Relaxed structures from a DFT study of an O vacancy holding one H in amorphous In-Zn oxide (In:Zn = 5:1)

They can include metastable forms and reference structures, such as a clean host or a free molecule. Learned potentials proposed many of the starting structures, and made any amorphous part.

A periodic cell (HIn60O101Zn12, charge +1), relaxed in r2SCAN:
174
Lattice="13.2563 0 0 0 13.2563 0 0 0 13.2563" pbc="T T T"
O 2.393 2.03 0.077
In 7.98 5.57 0.063
O 3.21 12.407 0.069
O 10.004 1.561 0.179
In 11.96 6.222 0.176
In 0.921 3.552 0.662
O 10.722 11.983 0.651
In 11.849 0.653 0.946
In 4.023 5.067 0.943
O 11.511 8.184 0.884
O 3.01 9.688 0.853
O 9.797 6.13 1.014
O 6.879 7.109 1.018
In 4.162 1.121 1.113
O 7.772 3.665 1.171
O 0.667 13.127 1.161
In 1.649 11.29 1.304
Zn 9.54 8.368 1.384
O 13.237 10.139 1.425
In 6.289 11.111 1.514
O 3.224 6.944 1.571
O 13 2.31 1.863
O 4.811 3.245 1.946
In 9.281 2.326 2.01
O 2.317 4.292 1.967
O 12.997 5.255 1.976
O 5.267 12.883 2.341
Zn 1.493 6.046 2.615
O 7.931 11.696 2.633
O 10.534 0.674 2.726
In 10.057 11.718 2.73
In 12.426 8.674 2.794
In 3.283 8.951 2.803
O 5.508 9.396 2.785
O 2.989 1.249 2.865
O 10.531 9.702 2.917
In 0.892 0.816 3.05
In 6.61 3.643 3.014
O 1.136 7.915 3.043
O 10.284 3.835 3.121
In 9.589 5.827 3.1
In 6.638 7.236 3.051
O 8.633 7.831 3.081
O 7.606 1.826 3.198
H 4.938 6.395 3.191
In 12.332 3.737 3.324
O 2.528 11.043 3.271
In 3.345 3.343 3.563
O 7.566 5.383 3.638
O 12.8 12.444 3.56
In 7.012 13.203 3.74
O 11.194 7.097 4.05
In 3.801 12.802 4.068
O 2.497 5.344 4.343
O 12.915 1.904 4.475
O 5.13 3.974 4.568
In 11.405 0.373 4.716
In 9.693 8.734 4.678
In 0.827 11.251 4.666
In 6.094 9.779 4.786
O 10.214 11.969 4.802
In 4.072 6.603 4.885
O 3.172 8.502 4.854
O 12.979 9.383 4.873
O 5.505 11.731 4.866
O 1.883 13.104 4.888
Zn 1.257 8.052 5.024
O 8.049 9.919 5.245
O 2.202 2.746 5.251
O 12.639 4.587 5.262
O 5.903 7.775 5.299
O 4.756 0.903 5.503
O 7.834 0.047 5.648
In 1.409 4.614 6.015
In 11.737 6.445 6.032
In 0.851 1.182 6.135
O 8.096 3.636 6.067
O 10.566 1.709 6.178
O 9.55 7.003 6.209
In 6.16 4.449 6.253
O 0.925 6.649 6.37
In 8.984 11.439 6.38
Zn 11.667 3.325 6.514
O 10.286 9.66 6.62
O 12.655 12.92 6.598
In 8.518 1.756 6.745
In 3.63 2.179 6.693
O 1.205 10.656 6.651
In 5.924 12.856 6.732
O 4.361 5.981 6.843
In 12.381 9.744 6.928
In 8.968 5.168 7.207
O 13.028 2.387 7.506
O 11.007 4.882 7.464
O 7.045 5.856 7.461
In 5.751 7.48 7.527
O 5.068 3.306 7.625
O 12.103 7.785 7.63
O 7.304 11.598 7.734
O 2.355 0.909 7.778
O 2.284 3.804 7.773
In 2.87 10.284 7.806
O 4.469 11.739 7.83
In 9.187 8.242 7.902
In 11.337 0.699 8.023
O 6.948 1.032 7.996
Zn 0.486 12.213 8.16
O 10.014 12.154 8.186
O 7.18 8.732 8.295
In 0.718 7.094 8.418
O 4.436 8.958 8.43
In 3.835 4.926 8.64
O 9.523 1.507 8.72
O 12.549 10.712 8.784
O 1.648 8.845 8.972
In 1.148 2.089 9.093
O 7.694 3.706 9.1
O 9.215 6.284 9.116
In 6.161 10.44 9.083
In 6.034 2.416 9.295
O 1.964 11.556 9.268
In 8.293 12.963 9.273
O 12.921 0.437 9.389
O 13.084 5.703 9.596
O 5.328 6.263 9.621
In 3.647 12.792 9.554
In 11.081 5.459 9.729
O 2.484 6.272 9.655
O 9.668 9.072 9.702
In 10.712 10.797 9.799
In 7.352 5.624 10.009
O 5.305 0.658 10.129
In 3.444 8.115 10.091
O 4.58 3.686 10.278
O 10.957 3.477 10.376
O 7.654 11.254 10.404
In 9.051 2.756 10.476
In 0.679 10.215 10.487
O 4.66 11.078 10.505
O 2.475 0.932 10.653
O 1.184 3.273 10.748
O 10.41 12.491 11
O 8.054 0.979 11.084
Zn 12.268 13.011 11.091
In 1.133 5.369 11.202
O 11.95 9.715 11.269
Zn 12.409 2.911 11.441
Zn 4.642 5.569 11.402
In 9.562 8.002 11.443
O 2.39 9.395 11.518
In 3.299 2.703 11.556
O 10.856 6.442 11.599
O 7.633 7.051 11.62
O 7.921 4.156 11.686
Zn 6.255 0.257 11.77
O 0.386 11.8 11.894
O 4.28 7.533 11.976
Zn 7.673 10.535 12.165
O 12.737 1.234 12.316
O 2.934 4.767 12.343
In 1.486 0.276 12.431
In 3.976 10.628 12.373
O 12.875 4.424 12.585
O 0.702 6.924 12.573
In 9.2 13.085 12.611
O 5.264 1.754 12.707
Zn 6.062 7.911 12.769
Zn 6.541 3.192 12.908
O 9.168 9.44 12.942
O 5.675 4.99 12.95
O 5.924 9.927 13.042
In 2.395 7.895 13.122
O 7.252 12.354 13.075
In 11.746 10.187 13.24

A periodic cell (HIn60O101Zn12, charge +1), relaxed in HSE06:
174
Lattice="13.2563 0 0 0 13.2563 0 0 0 13.2563" pbc="T T T"
O 2.392 2.038 0.062
In 7.978 5.564 0.07
O 3.195 12.39 0.076
O 10.011 1.534 0.203
In 11.976 6.238 0.169
In 0.912 3.56 0.68
O 10.731 11.968 0.668
In 4.011 5.063 0.921
O 11.527 8.191 0.894
O 2.984 9.678 0.857
In 11.858 0.645 0.961
O 9.789 6.149 1.009
O 6.845 7.066 1.025
In 4.163 1.137 1.114
O 7.784 3.669 1.176
O 0.672 13.133 1.173
In 1.646 11.298 1.317
Zn 9.55 8.361 1.379
O 13.23 10.164 1.423
In 6.295 11.129 1.515
O 3.233 6.94 1.56
O 13.009 2.31 1.872
O 4.818 3.275 1.944
In 9.29 2.321 2.011
O 2.325 4.289 1.96
O 13.002 5.239 1.971
O 5.276 12.893 2.344
Zn 1.504 6.05 2.61
O 7.927 11.705 2.638
O 10.547 0.665 2.728
In 10.047 11.714 2.736
In 12.429 8.71 2.794
In 3.301 8.967 2.792
O 5.51 9.419 2.782
O 3.001 1.261 2.857
O 10.53 9.703 2.935
In 6.621 3.636 3.007
O 1.104 7.907 3.036
In 0.905 0.826 3.055
O 10.295 3.841 3.094
In 9.585 5.825 3.081
In 6.64 7.215 3.051
O 8.619 7.832 3.081
O 7.612 1.82 3.175
H 4.947 6.418 3.235
In 12.331 3.739 3.324
O 2.532 11.061 3.267
In 3.368 3.365 3.559
O 7.578 5.374 3.622
O 12.83 12.461 3.583
In 7.021 13.21 3.741
O 11.159 7.087 4.066
In 3.812 12.819 4.068
O 2.545 5.353 4.333
O 12.913 1.912 4.47
O 5.168 3.908 4.572
In 11.414 0.374 4.71
In 9.681 8.723 4.679
In 0.856 11.274 4.68
O 3.155 8.521 4.815
In 6.116 9.796 4.766
O 10.201 11.993 4.798
In 4.064 6.655 4.919
O 12.992 9.42 4.867
O 5.507 11.736 4.866
O 1.898 13.128 4.883
Zn 1.244 8.059 5.012
O 2.206 2.76 5.226
O 8.061 9.925 5.237
O 12.653 4.602 5.259
O 5.877 7.827 5.336
O 4.733 0.879 5.538
O 7.821 0.059 5.647
In 1.43 4.631 5.985
In 11.707 6.433 6.027
In 0.84 1.198 6.123
O 8.098 3.627 6.114
O 10.565 1.697 6.176
O 9.539 7.023 6.242
In 6.157 4.428 6.257
O 1.008 6.653 6.375
In 8.988 11.439 6.373
Zn 11.669 3.327 6.517
O 10.284 9.659 6.619
O 12.662 12.929 6.591
In 3.607 2.183 6.68
O 1.231 10.656 6.651
In 5.924 12.849 6.735
In 8.52 1.745 6.755
O 4.373 5.982 6.844
In 12.379 9.747 6.909
In 8.958 5.185 7.211
O 10.99 4.889 7.45
O 7.04 5.854 7.421
O 13.015 2.377 7.505
In 5.756 7.472 7.544
O 5.051 3.291 7.611
O 12.153 7.782 7.561
O 2.285 3.822 7.736
O 7.305 11.588 7.716
O 2.32 0.932 7.756
In 2.874 10.289 7.827
In 9.161 8.261 7.906
O 4.483 11.732 7.864
In 11.331 0.683 8.006
O 6.951 1.015 8.004
O 10.008 12.145 8.191
Zn 0.487 12.209 8.155
O 7.168 8.733 8.315
In 0.731 7.095 8.398
O 4.425 8.947 8.447
In 3.828 4.92 8.624
O 9.526 1.496 8.713
O 12.552 10.698 8.765
O 1.643 8.844 8.983
In 1.124 2.066 9.082
O 7.646 3.681 9.133
O 9.199 6.256 9.131
In 6.148 10.451 9.074
In 5.997 2.398 9.278
O 1.973 11.559 9.269
In 8.29 12.95 9.265
O 12.9 0.432 9.377
O 13.063 5.763 9.61
O 5.347 6.214 9.614
In 3.663 12.77 9.601
In 11.071 5.461 9.749
O 2.489 6.268 9.652
O 9.713 9.046 9.699
In 10.732 10.783 9.794
In 7.351 5.594 10.041
O 5.309 0.652 10.141
In 3.42 8.118 10.095
O 4.53 3.654 10.253
O 10.927 3.492 10.399
O 7.635 11.251 10.385
In 9.032 2.748 10.46
In 0.692 10.227 10.488
O 4.656 11.065 10.528
O 2.466 0.923 10.655
O 1.16 3.276 10.708
O 10.429 12.445 11.018
O 8.094 0.958 11.08
Zn 12.279 13.009 11.092
In 1.118 5.372 11.189
O 11.985 9.747 11.274
Zn 4.614 5.558 11.381
In 9.537 7.986 11.438
In 3.234 2.72 11.528
Zn 12.387 2.914 11.461
O 2.388 9.391 11.524
O 10.862 6.462 11.606
O 7.631 7.035 11.63
O 7.933 4.156 11.698
Zn 6.289 0.272 11.782
O 0.416 11.817 11.879
O 4.268 7.532 11.962
Zn 7.661 10.535 12.155
O 12.731 1.229 12.327
O 2.908 4.765 12.328
In 1.488 0.278 12.445
In 3.962 10.62 12.387
O 12.889 4.428 12.587
O 0.716 6.913 12.579
In 9.229 13.075 12.608
O 5.296 1.727 12.743
Zn 6.049 7.904 12.783
Zn 6.533 3.2 12.924
O 5.648 4.98 12.927
O 9.154 9.415 12.926
In 2.399 7.887 13.121
O 5.907 9.939 13.063
O 7.297 12.338 13.075
In 11.754 10.187 13.238

A periodic cell (HIn60O101Zn12, net moment 1 μB), relaxed in r2SCAN:
174
Lattice="13.2563 0 0 0 13.2563 0 0 0 13.2563" pbc="T T T"
O 2.36 2.041 0.032
In 8.027 5.512 0.024
O 10.023 1.557 0.149
O 3.19 12.46 0.118
In 11.876 6.131 0.201
In 1.702 8.302 0.232
O 10.779 11.934 0.616
In 0.923 3.537 0.675
In 11.857 0.626 0.876
In 4.006 5.28 0.927
O 7.268 7.336 0.938
O 11.334 8.147 0.867
O 3.142 9.786 0.925
In 4.125 1.146 1.037
O 0.252 9.812 1.04
O 7.771 3.594 1.097
O 9.805 5.953 1.085
O 0.628 13.063 1.115
Zn 9.285 8.207 1.323
In 6.402 11.464 1.267
In 1.694 11.313 1.365
O 2.946 7.09 1.534
O 13.005 2.253 1.839
O 4.736 3.167 1.775
O 2.32 4.356 1.95
In 9.291 2.266 1.992
O 12.945 5.149 1.976
O 5.297 12.963 2.276
H 5.102 5.911 2.428
Zn 1.448 6.01 2.644
O 7.955 11.713 2.571
O 10.588 0.626 2.688
In 10.07 11.697 2.67
O 2.968 1.223 2.83
In 6.511 3.492 2.828
In 12.204 8.563 2.801
In 3.371 8.87 2.787
In 6.557 7.065 2.866
O 10.414 9.654 2.923
In 0.896 0.746 3.017
O 0.813 7.785 2.984
O 7.624 1.762 3.153
O 10.239 3.745 3.174
In 9.533 5.716 3.189
O 8.57 7.648 3.187
O 5.463 8.844 3.238
In 12.301 3.644 3.329
O 2.58 11.03 3.294
In 3.327 3.354 3.482
O 12.873 12.3 3.516
O 7.4 5.233 3.69
In 7.028 13.16 3.758
O 11.123 7.025 4.094
In 3.825 12.83 4.055
O 12.952 1.825 4.436
O 2.588 5.37 4.401
O 5.145 3.544 4.501
In 11.483 0.271 4.682
O 2.838 8.472 4.717
In 9.606 8.665 4.71
In 0.917 11.181 4.725
O 10.206 11.929 4.745
O 5.58 11.791 4.771
Zn 1.01 7.956 4.937
O 12.889 9.409 4.869
O 1.908 13.075 4.877
In 5.958 9.777 5.058
O 2.213 2.749 5.204
O 12.585 4.532 5.252
In 3.904 6.821 5.281
O 7.957 9.817 5.345
O 7.894 0.037 5.628
O 4.74 0.86 5.554
In 6.282 4.641 5.771
O 8.16 3.712 6.021
In 1.37 4.579 5.976
In 0.932 1.188 6.112
O 10.627 1.662 6.098
In 11.685 6.403 6.099
O 0.8 6.583 6.344
O 9.539 7.014 6.261
In 8.995 11.425 6.346
Zn 11.621 3.321 6.539
O 4.738 9.044 6.511
O 12.743 12.884 6.532
In 8.587 1.804 6.617
In 3.738 2.325 6.612
O 10.271 9.66 6.602
O 1.325 10.56 6.683
In 5.965 12.897 6.747
In 12.38 9.708 6.927
O 6.88 6.188 6.957
In 8.801 5.231 7.295
O 3.802 6.564 7.307
O 13.068 2.406 7.445
O 5.138 3.633 7.414
O 10.904 4.861 7.48
O 2.468 0.987 7.733
O 2.307 3.825 7.736
O 12.123 7.772 7.673
In 3.135 10.097 7.739
O 7.374 11.666 7.744
In 11.42 0.673 7.948
O 7.024 1.16 7.885
In 5.588 7.623 7.928
In 9.108 8.306 7.891
O 4.62 11.728 7.923
Zn 0.639 12.128 8.055
O 10.084 12.173 8.121
In 0.789 7.074 8.404
O 7.186 8.803 8.452
O 9.608 1.557 8.62
In 3.822 4.98 8.646
O 12.594 10.735 8.737
In 1.203 2.13 9.04
O 7.789 3.883 8.963
O 1.712 8.8 9.027
In 6.064 2.626 9.057
O 9.176 6.357 9.109
O 4.535 9.178 9.184
In 6.184 10.579 9.177
O 2.113 11.48 9.186
In 8.371 13.041 9.172
O 13.023 0.422 9.278
In 3.629 12.909 9.441
O 13.1 5.735 9.61
O 5.475 6.205 9.613
In 11.092 5.488 9.672
O 9.744 9.102 9.661
O 5.223 0.935 9.844
O 2.499 6.235 9.835
In 10.757 10.836 9.758
In 7.419 5.651 10.138
O 4.606 3.757 10.236
In 9.076 2.78 10.347
O 10.975 3.51 10.351
In 3.3 8.087 10.408
In 0.724 10.261 10.413
O 7.77 11.327 10.376
O 2.46 0.97 10.624
O 1.191 3.307 10.706
O 8.032 1.03 10.937
O 4.904 11.703 10.854
O 10.458 12.567 10.912
Zn 12.328 13.061 10.981
O 11.974 9.723 11.224
In 1.13 5.385 11.268
Zn 12.455 2.925 11.377
Zn 4.667 5.6 11.413
In 9.652 8.039 11.393
Zn 6.066 0.159 11.463
In 3.341 2.714 11.515
O 7.92 4.109 11.625
O 10.796 6.373 11.598
O 7.751 7.072 11.646
O 2.305 9.474 11.693
O 0.416 11.858 11.754
O 4.441 7.507 12.057
Zn 7.757 10.559 12.11
O 12.743 1.243 12.266
In 1.499 0.277 12.397
O 2.977 4.75 12.366
In 3.99 10.677 12.395
In 9.2 13.188 12.445
O 5.226 1.71 12.566
O 12.878 4.393 12.584
O 0.526 6.922 12.606
Zn 6.169 7.944 12.733
Zn 6.465 3.177 12.827
O 9.221 9.483 12.885
O 7.308 12.465 12.916
O 5.765 5.058 12.976
O 5.99 10.002 13.083
In 11.665 10.103 13.201

A periodic cell (HIn60O101Zn12, net moment 1 μB), relaxed in HSE06:
174
Lattice="13.2563 0 0 0 13.2563 0 0 0 13.2563" pbc="T T T"
O 2.356 2.051 0.028
In 8.003 5.493 0.015
O 3.18 12.463 0.143
O 10.029 1.522 0.178
In 11.895 6.154 0.184
In 1.719 8.313 0.217
In 0.917 3.538 0.687
O 10.831 11.888 0.664
In 11.866 0.601 0.897
In 3.989 5.278 0.919
O 7.238 7.296 0.933
O 11.351 8.163 0.897
O 3.159 9.786 0.94
In 4.12 1.158 1.042
O 9.792 5.98 1.05
O 0.309 9.813 1.005
O 7.773 3.587 1.087
O 0.633 13.054 1.136
In 6.43 11.509 1.25
Zn 9.271 8.163 1.278
In 1.715 11.313 1.385
O 2.932 7.097 1.529
O 13.016 2.249 1.847
O 4.738 3.159 1.785
O 2.327 4.351 1.943
In 9.292 2.252 1.996
O 12.938 5.138 1.971
O 5.313 12.975 2.266
H 5.085 5.902 2.434
Zn 1.435 6.01 2.636
O 7.97 11.738 2.56
O 10.598 0.62 2.692
In 10.083 11.682 2.688
O 2.97 1.223 2.831
In 6.515 3.496 2.815
In 3.401 8.858 2.779
In 6.563 7.05 2.868
In 12.175 8.52 2.855
In 0.899 0.748 3.026
O 0.773 7.765 3.026
O 10.45 9.661 3.013
O 7.618 1.763 3.132
O 10.249 3.752 3.127
In 9.528 5.711 3.146
O 8.576 7.646 3.16
In 12.298 3.643 3.325
O 5.472 8.813 3.265
O 2.585 11.036 3.307
In 3.331 3.357 3.484
O 12.886 12.314 3.549
O 7.424 5.228 3.652
In 7.041 13.164 3.755
O 11.091 6.995 4.113
In 3.827 12.853 4.064
O 12.948 1.831 4.431
O 2.561 5.341 4.396
O 5.157 3.574 4.476
In 11.486 0.281 4.681
O 2.885 8.416 4.691
In 9.563 8.648 4.717
In 0.936 11.197 4.737
O 5.576 11.812 4.761
O 10.18 11.975 4.752
O 12.925 9.421 4.907
O 1.913 13.096 4.875
Zn 1.043 7.963 4.963
In 5.941 9.795 5.054
O 2.213 2.751 5.2
O 12.58 4.532 5.249
In 3.912 6.743 5.231
O 7.941 9.832 5.32
O 7.872 0.062 5.627
O 4.715 0.863 5.587
In 6.279 4.598 5.8
In 1.356 4.572 5.977
In 0.917 1.198 6.104
O 10.624 1.657 6.107
O 8.161 3.704 6.051
In 11.678 6.397 6.103
O 9.534 7.033 6.286
In 8.988 11.423 6.336
O 0.808 6.572 6.367
O 4.758 9.118 6.545
O 12.741 12.898 6.532
In 8.589 1.798 6.631
In 3.696 2.315 6.635
Zn 11.621 3.322 6.551
O 10.251 9.664 6.6
O 1.372 10.591 6.681
In 5.963 12.913 6.748
O 6.88 6.165 6.941
In 12.355 9.716 6.917
In 8.798 5.248 7.29
O 3.856 6.544 7.261
O 13.078 2.417 7.44
O 5.12 3.603 7.407
O 10.893 4.872 7.48
O 12.126 7.782 7.641
O 2.427 0.992 7.736
O 2.312 3.838 7.718
In 3.157 10.123 7.744
O 7.377 11.668 7.713
In 11.408 0.647 7.939
O 7.031 1.152 7.898
In 5.593 7.623 7.897
In 9.118 8.315 7.906
O 4.64 11.755 7.957
Zn 0.654 12.123 8.042
O 10.077 12.159 8.138
In 0.77 7.099 8.408
O 7.191 8.79 8.432
O 9.612 1.543 8.617
In 3.816 4.99 8.629
O 12.603 10.725 8.718
In 1.178 2.114 9.044
In 6.044 2.623 9.047
O 7.764 3.871 8.965
O 1.714 8.803 9.035
O 9.171 6.342 9.12
In 6.185 10.568 9.128
O 4.544 9.179 9.183
O 2.129 11.486 9.185
In 8.363 13.028 9.16
O 12.995 0.429 9.271
In 3.633 12.905 9.485
O 13.086 5.778 9.624
O 5.479 6.196 9.589
In 11.089 5.484 9.687
O 9.764 9.101 9.671
O 5.215 0.947 9.842
O 2.503 6.245 9.825
In 10.791 10.825 9.768
In 7.405 5.637 10.13
O 4.574 3.754 10.215
In 9.059 2.783 10.318
O 10.945 3.524 10.379
In 3.305 8.095 10.396
In 0.755 10.281 10.413
O 7.713 11.334 10.353
O 2.453 0.979 10.635
O 1.164 3.312 10.682
O 8.058 1.024 10.918
O 4.875 11.729 10.893
O 10.475 12.524 10.943
Zn 12.341 13.064 10.989
O 12.025 9.765 11.233
In 1.131 5.388 11.256
Zn 12.441 2.931 11.402
Zn 4.65 5.596 11.399
In 9.61 8.015 11.378
Zn 6.053 0.156 11.458
In 3.319 2.723 11.505
O 7.907 4.106 11.614
O 10.818 6.409 11.591
O 7.736 7.045 11.639
O 2.333 9.479 11.692
O 0.46 11.885 11.729
O 4.438 7.501 12.035
Zn 7.745 10.559 12.091
O 12.733 1.239 12.288
In 1.501 0.286 12.419
O 2.962 4.747 12.357
In 3.987 10.693 12.42
In 9.21 13.21 12.419
O 5.215 1.701 12.573
O 12.895 4.404 12.59
O 0.549 6.92 12.611
Zn 6.152 7.943 12.739
Zn 6.447 3.174 12.83
O 9.189 9.443 12.861
O 7.35 12.461 12.901
O 5.737 5.046 12.971
O 5.985 10.03 13.108
In 11.719 10.089 13.213

A periodic cell (HIn60O101Zn12, charge -1), relaxed in r2SCAN:
174
Lattice="13.2563 0 0 0 13.2563 0 0 0 13.2563" pbc="T T T"
O 2.36 2.042 0.02
In 7.894 5.523 0.102
O 3.161 12.494 0.085
O 9.961 1.496 0.172
In 11.903 6.158 0.198
In 1.744 8.322 0.204
In 0.942 3.554 0.648
O 10.784 11.899 0.654
In 11.824 0.636 0.884
In 4.019 5.366 0.869
O 11.4 8.152 0.897
O 3.125 9.858 0.867
In 4.143 1.055 1.037
O 0.288 9.815 1.032
O 7.748 3.579 1.107
O 9.715 6.074 1.078
O 6.909 7.161 1.085
O 0.588 13.09 1.103
In 1.669 11.355 1.339
Zn 9.36 8.233 1.403
O 2.998 7.184 1.546
In 6.308 11.13 1.507
O 13 2.284 1.827
O 4.754 2.974 1.796
O 2.347 4.389 1.896
In 9.267 2.256 2.013
O 12.959 5.186 1.964
H 5.098 5.515 2.346
O 5.272 12.879 2.306
Zn 1.503 6.045 2.628
O 7.965 11.693 2.619
O 10.574 0.621 2.71
In 3.458 9.029 2.734
In 10.061 11.673 2.703
O 2.927 1.198 2.811
In 6.47 3.501 2.822
In 12.214 8.532 2.861
O 5.549 9.518 2.871
O 10.405 9.616 2.943
In 0.876 0.767 3.012
O 0.819 7.775 3.028
O 10.255 3.768 3.117
In 6.43 7.064 3.1
O 7.616 1.788 3.2
In 9.479 5.717 3.171
O 8.5 7.659 3.183
In 12.312 3.683 3.317
O 2.55 11.082 3.268
In 3.341 3.349 3.41
O 12.873 12.322 3.521
O 7.43 5.176 3.729
In 7.019 13.169 3.74
O 11.081 7.009 4.095
In 3.829 12.864 4.061
O 2.65 5.434 4.328
O 12.931 1.845 4.435
O 5.109 3.619 4.517
O 2.984 8.515 4.647
In 11.479 0.281 4.696
In 9.557 8.635 4.73
In 0.919 11.216 4.73
O 5.585 11.855 4.834
O 10.249 11.904 4.778
Zn 1.156 8.018 4.942
O 12.925 9.414 4.876
In 5.946 9.824 4.947
O 1.915 13.098 4.904
In 4.15 6.829 4.987
O 2.199 2.796 5.141
O 12.622 4.551 5.255
O 7.939 9.822 5.344
O 7.914 0.032 5.627
O 4.753 0.906 5.557
In 6.36 4.584 5.786
In 1.453 4.684 5.902
In 0.934 1.233 6.102
O 10.646 1.662 6.137
O 8.233 3.679 6.068
In 11.7 6.409 6.091
O 0.811 6.648 6.328
O 9.559 7.011 6.295
In 8.989 11.419 6.354
O 4.819 9.162 6.509
O 12.765 12.89 6.535
In 3.73 2.378 6.562
Zn 11.658 3.338 6.552
O 10.259 9.653 6.616
In 8.608 1.767 6.662
O 1.355 10.556 6.668
In 5.977 12.913 6.754
O 6.946 6.156 6.942
In 12.373 9.714 6.91
O 4 6.475 7.027
In 8.832 5.218 7.341
O 5.181 3.611 7.398
O 13.052 2.379 7.479
O 10.936 4.873 7.501
O 2.476 1.033 7.716
O 2.33 3.873 7.657
O 12.105 7.784 7.671
In 3.174 10.121 7.71
In 5.631 7.631 7.827
O 7.391 11.669 7.771
O 7.039 1.14 7.919
In 9.146 8.293 7.934
O 4.634 11.758 7.936
In 11.432 0.661 7.968
Zn 0.646 12.124 8.039
O 10.1 12.151 8.148
In 0.764 7.101 8.399
In 3.864 5.025 8.532
O 7.215 8.776 8.472
O 9.614 1.522 8.681
O 12.601 10.723 8.727
In 1.204 2.112 9.049
O 7.786 3.865 9.005
O 1.725 8.814 9.005
In 6.057 2.621 9.058
O 9.164 6.344 9.166
O 4.55 9.158 9.15
In 6.2 10.557 9.169
O 2.125 11.5 9.166
In 8.392 13.001 9.229
O 13.017 0.397 9.309
In 3.638 12.935 9.428
O 5.476 6.219 9.55
O 13.087 5.773 9.626
In 11.086 5.491 9.718
O 2.505 6.239 9.723
O 9.76 9.072 9.724
In 10.776 10.811 9.786
O 5.212 0.959 9.877
O 4.552 3.77 10.173
In 7.393 5.631 10.183
In 9.058 2.745 10.407
O 10.947 3.514 10.374
In 3.306 8.079 10.374
In 0.749 10.286 10.401
O 7.754 11.289 10.426
O 2.453 0.986 10.61
O 1.146 3.308 10.686
O 4.911 11.721 10.829
O 8.011 0.973 11.002
O 10.418 12.521 10.969
Zn 12.28 13.052 11.006
In 1.152 5.387 11.234
O 12.02 9.745 11.238
Zn 4.63 5.54 11.332
Zn 12.451 2.941 11.371
Zn 6.066 0.113 11.495
In 3.384 2.694 11.521
In 9.558 8.006 11.454
O 10.805 6.409 11.623
O 7.938 4.098 11.661
O 7.666 7.051 11.729
O 2.335 9.49 11.651
O 0.421 11.877 11.752
O 4.336 7.393 12.052
Zn 7.672 10.529 12.185
O 12.698 1.253 12.266
O 2.937 4.73 12.346
In 1.466 0.317 12.383
In 3.989 10.728 12.367
O 5.222 1.669 12.55
In 9.124 13.082 12.531
O 12.878 4.416 12.575
O 0.574 6.93 12.586
Zn 6.476 3.113 12.826
Zn 6.022 7.912 12.822
O 5.713 4.95 12.87
O 9.158 9.417 12.971
O 5.923 9.919 13.037
O 7.248 12.333 13.063
In 11.713 10.096 13.218
